Relaxed surfaces of KGaSiTe4 (P4/nbm)

Miller indices refer to the conventional cell with roughly a = 8.3 Å, c = 6.8 Å. A slab's termination, or an adsorbate's site, needn't be the most stable one. Unless it was free, the lattice is the bulk crystal's, which may come from another functional.

A (212) slab (10 Ga, 10 K, 10 Si and 40 Te atoms), relaxed in r2SCAN+rVV10:
70
Lattice="10.8111 0 0 4.0424 17.8905 0 0 0 28.3795" pbc="T T F"
Te 3.261 6.203 7.119
Te 10.221 5.136 8.483
Te 5.617 17.125 8.568
Si 1.594 6.243 8.739
K 6.46 6.631 8.71
Te 8.888 9.299 8.85
Ga 3.602 15.865 9.091
Te 6.849 3.101 9.189
Te 11.971 16.705 9.357
K 10.112 1.685 9.777
Te 4.486 9.434 9.909
Ga 6.974 10.128 10.088
Te 3.318 13.518 10.159
Si 5.037 2.11 10.312
Te 2.804 3.092 10.569
Ga 10.124 5.878 11.027
Te 12.387 7.283 10.985
Te 10.013 13.386 10.97
K 6.657 14.812 11.044
Si 12.116 14.789 10.986
Te 9.018 17.785 11.382
Te 7.985 7.05 11.923
K 10.204 9.952 12.137
Ga 2.712 1.01 12.243
Si 4.696 10.069 12.337
Te 6.84 11.439 12.343
Te 4.599 17.456 12.368
Te 10.173 3.865 12.72
Te 2.651 11.276 13.188
Te 12.308 15.508 13.422
Ga 10.139 14.029 13.513
Te 6.029 3.683 13.598
K 2.663 5.127 13.638
Si 8.127 5.111 13.565
Te 4.887 8.078 13.899
Te 7.992 15.201 14.481
K 6.174 0.261 14.741
Si 0.71 0.278 14.814
Te 2.808 1.706 14.781
Ga 2.74 9.25 14.867
Te 11.382 7.771 14.958
Te 10.228 12.003 15.192
Te 9.476 1.524 15.66
Te 8.28 5.823 16.011
Te 6.039 11.84 16.036
Si 8.183 13.21 16.042
Ga 6.125 4.378 16.136
K 13.486 13.327 16.242
Te 4.894 16.229 16.456
Te 3.861 5.494 16.997
K 6.223 8.467 17.336
Si 11.574 8.49 17.393
Te 2.866 9.893 17.409
Te 11.303 15.996 17.395
Ga 13.566 17.401 17.352
Te 6.033 2.297 17.811
Si 3.8 3.278 18.068
Te 9.561 9.761 18.22
Ga 5.906 13.151 18.291
Te 8.393 13.845 18.471
K 9.536 3.703 18.603
Te 11.719 6.574 19.023
Te 1.988 2.287 19.191
Ga 9.278 7.414 19.288
Te 3.991 13.98 19.529
Si 11.286 17.036 19.641
K 6.42 16.648 19.669
Te 7.262 6.154 19.811
Te 9.427 0.253 19.897
Te 9.619 17.076 21.261

A (111) slab (6 Ga, 6 K, 6 Si and 24 Te atoms), relaxed in r2SCAN+rVV10:
42
Lattice="10.8111 0 0 4.0424 10.0269 0 0 0 28.9479" pbc="T T F"
Te 5.612 0.139 8.206
Ga 7.641 8.807 8.352
Te 7.39 6.265 8.801
Te 5.189 9.525 8.801
Te 3.277 5.861 9.547
Te 10.854 3.678 9.719
Si 5.353 7.263 9.894
K 3.319 2.202 9.969
K 10.71 7.268 9.969
Si 9.041 2.454 10.578
Te 9.013 0.048 11.099
Te 6.799 3.327 11.099
Te 8.638 9.48 11.949
Ga 6.74 0.901 12.195
Ga 3.349 5.91 12.173
Te 5.516 7.373 12.433
Te 3.412 3.563 13.356
Te 12.007 6.846 13.356
Te 10.092 3.164 14.121
K 6.73 4.626 14.474
Si 12.173 4.568 14.455
K 14.234 9.526 14.474
Si 8.792 9.584 14.492
Te 6.83 0.962 14.827
Te 2.699 0.562 15.592
Te 8.957 7.306 15.592
Te 4.637 6.779 16.515
Ga 10.182 3.224 16.753
Ga 6.804 8.242 16.775
Te 12.326 4.672 16.999
Te 10.123 0.798 17.849
Te 7.909 4.077 17.849
Si 7.881 1.671 18.37
K 2.792 1.923 18.979
K 10.254 6.884 18.979
Si 4.8 6.889 19.054
Te 6.068 0.447 19.229
Te 6.876 8.291 19.401
Te 4.964 4.627 20.147
Te 13.574 7.887 20.147
Ga 2.512 5.345 20.596
Te 11.31 3.986 20.742

A (112) slab (8 Ga, 8 K, 8 Si and 32 Te atoms), relaxed in r2SCAN+rVV10:
56
Lattice="12.0977 0 0 0 13.7861 0 0 0 27.2989" pbc="T T F"
Te 2.201 6.32 7.352
Te 0.889 0.007 7.676
K 0.046 3.549 8.213
Te 8.841 4.965 8.363
Te 8.814 11.746 8.676
Si 2.672 7.378 9.366
Ga 2.32 0.746 9.48
Te 3.001 9.809 9.599
Ga 8.981 0.134 9.748
Si 8.999 6.87 9.687
Te 3.232 3.115 10.004
K 11.942 11.626 10.289
Te 11.004 8 10.584
Te 7.056 8.112 10.564
Te 11.002 1.39 10.812
Te 7.085 1.568 10.786
K 6.059 11.825 10.834
Te 2.921 6.414 11.639
Te 2.943 13.386 11.749
Ga 3.002 9.023 12.135
Ga 9.04 9.028 12.074
Si 9.053 2.162 12.249
Si 3.121 2.074 12.291
Te 9.122 11.545 12.708
Te 9.137 4.637 12.787
K 6.057 6.271 13.532
Te 0.982 9.928 13.532
Te 1.095 2.849 13.631
Te 4.953 9.831 13.668
Te 5.066 2.753 13.767
K 12.09 6.409 13.767
Te 9.01 8.043 14.512
Te 9.024 1.136 14.591
Si 9.094 10.518 15.05
Si 2.928 10.606 15.008
Ga 3.046 3.657 15.164
Ga 9.107 3.652 15.225
Te 3.105 13.081 15.55
Te 3.128 6.266 15.66
K 12.087 0.856 16.465
Te 11.062 11.112 16.513
Te 7.145 11.29 16.487
Te 11.091 4.568 16.735
Te 7.142 4.68 16.715
K 6.205 1.054 17.01
Te 2.816 9.565 17.295
Si 9.148 5.81 17.612
Ga 9.165 12.546 17.551
Te 3.048 2.871 17.7
Ga 3.729 11.934 17.819
Si 3.376 5.302 17.933
Te 9.333 0.934 18.623
Te 9.306 7.715 18.936
K 6.003 9.131 19.086
Te 5.16 12.673 19.623
Te 3.848 6.36 19.947

A (101) slab (4 Ga, 4 K, 4 Si and 16 Te atoms), relaxed in r2SCAN+rVV10 with the first 14 atoms held:
28
Lattice="8.5544 0 0 0 10.8111 0 0 0 24.4321" pbc="T T F"
Te 2.877 5.918 10.395
Te 7.154 0.608 10.519
Si 0 2.679 10.908
K 0 8.085 10.908
Ga 4.277 8.085 10.908
Te 7.154 4.75 11.298
Te 2.877 10.251 11.421
Te 1.4 2.534 13.011
Te 5.678 8.035 13.134
Ga 0 4.7 13.524
K 4.277 4.7 13.524
Si 4.277 10.106 13.524
Te 5.678 1.366 13.914
Te 1.4 6.867 14.037
Te 5.35 4.098 7.28
Te 1.579 9.26 7.837
K 4.217 0.849 8.389
Ga 0.486 0.423 8.721
Te 1.254 2.89 8.731
Si 4.653 5.834 8.664
Te 5.725 8.051 8.688
Ga 3.791 1.552 15.711
Te 7.106 4.734 15.744
Te 3.024 9.895 15.701
Si 8.179 6.951 15.768
K 0.06 1.125 16.043
Te 2.698 3.525 16.595
Te 7.482 8.687 17.152

A (221) slab (8 Ga, 8 K, 8 Si and 32 Te atoms), relaxed in r2SCAN+rVV10:
56
Lattice="12.0977 0 0 6.0488 14.5395 0 0 0 26.5611" pbc="T T F"
Te 3.024 7.169 8.052
Te 9.073 13.877 8.172
Si 3.024 1.693 8.435
Te 5.005 3.127 8.453
Te 13.141 3.127 8.453
Ga 3.024 4.799 9.08
Te 9.073 10.079 9.34
K 6.142 12.244 9.303
K 12.005 12.244 9.303
Ga 9.073 4.682 9.736
Te 7.102 6.361 9.67
Te 11.044 6.361 9.67
Te 9.073 2.303 10.259
Si 9.073 7.771 10.399
Si 15.122 7.75 10.484
Te 15.122 13.159 10.832
Te 5.002 9.21 11.145
Te 13.145 9.21 11.145
Te 3.024 5.483 11.628
K 6.132 3.552 11.915
K 12.015 3.552 11.915
Ga 9.073 10.75 11.895
Ga 15.122 10.75 11.904
Te 3.024 1.483 12.137
Te 7.098 12.329 12.644
Te 11.049 12.329 12.644
Te 9.073 8.336 12.881
Si 9.073 13.767 13.271
Si 15.122 13.774 13.29
Te 9.073 4.666 13.68
Te 7.098 0.672 13.917
Te 11.049 0.672 13.917
Te 15.122 11.519 14.424
K 6.132 9.449 14.646
K 12.015 9.449 14.646
Ga 3.024 2.251 14.657
Ga 9.073 2.252 14.666
Te 15.122 7.518 14.933
Te 5.002 3.791 15.416
Te 13.145 3.791 15.416
Te 9.073 14.382 15.729
Si 3.024 5.252 16.077
Si 9.073 5.23 16.162
Te 9.073 10.699 16.302
Ga 9.073 8.32 16.825
Te 7.102 6.64 16.891
Te 11.044 6.64 16.891
Te 9.073 2.923 17.221
K 6.142 0.758 17.258
K 12.005 0.758 17.258
Ga 15.122 8.203 17.481
Te 5.005 9.875 18.108
Te 13.141 9.875 18.108
Si 15.122 11.308 18.126
Te 15.122 13.664 18.389
Te 3.024 5.833 18.509
